Relaxed crystal structures

Sc2Fe3Ga (R-3m), relaxed in r2SCAN:
{"group": "R-3m", "cell": {"a": 5.041, "c": 12.419}, "sites": [["Sc", "6c", 0, 0, 0.3773], ["Fe", "9d", 0.5, 0, 0.5], ["Ga", "3a", 0, 0, 0]]}

Fe5GaAl2 (I4/mmm), relaxed in r2SCAN:
{"group": "I4/mmm", "cell": {"a": 6.108, "c": 5.379}, "sites": [["Fe", "2a", 0, 0, 0], ["Fe", "8f", 0.25, 0.25, 0.25], ["Ga", "2b", 0, 0, 0.5], ["Al", "4c", 0, 0.5, 0]]}

Fe5GaAl2 (I4/mmm), no spin, relaxed in r2SCAN:
{"group": "I4/mmm", "cell": {"a": 5.621, "c": 5.634}, "sites": [["Fe", "2a", 0, 0, 0], ["Fe", "8f", 0.25, 0.25, 0.25], ["Ga", "2b", 0, 0, 0.5], ["Al", "4c", 0, 0.5, 0]]}

Fe5Ga3 (I4/mmm), relaxed in r2SCAN:
{"group": "I4/mmm", "cell": {"a": 6.172, "c": 5.333}, "sites": [["Fe", "2a", 0, 0, 0], ["Fe", "8f", 0.25, 0.25, 0.25], ["Ga", "2b", 0, 0, 0.5], ["Ga", "4c", 0, 0.5, 0]]}

Fe3GaAl (R-3m), relaxed in r2SCAN:
{"group": "R-3m", "cell": {"a": 5.008, "c": 18.861}, "sites": [["Fe", "18h", 0.1658, 0.8342, 0.4439], ["Ga", "6c", 0, 0, 0.3321], ["Al", "6c", 0, 0, 0.1031]]}

Fe6Ga2C (P4/mmm), relaxed in r2SCAN:
{"group": "P4/mmm", "cell": {"a": 3.861, "c": 7.021}, "sites": [["Fe", "2e", 0, 0.5, 0.5], ["Fe", "2f", 0, 0.5, 0], ["Fe", "2g", 0, 0, 0.2769], ["Ga", "2h", 0.5, 0.5, 0.2541], ["C", "1a", 0, 0, 0]]}
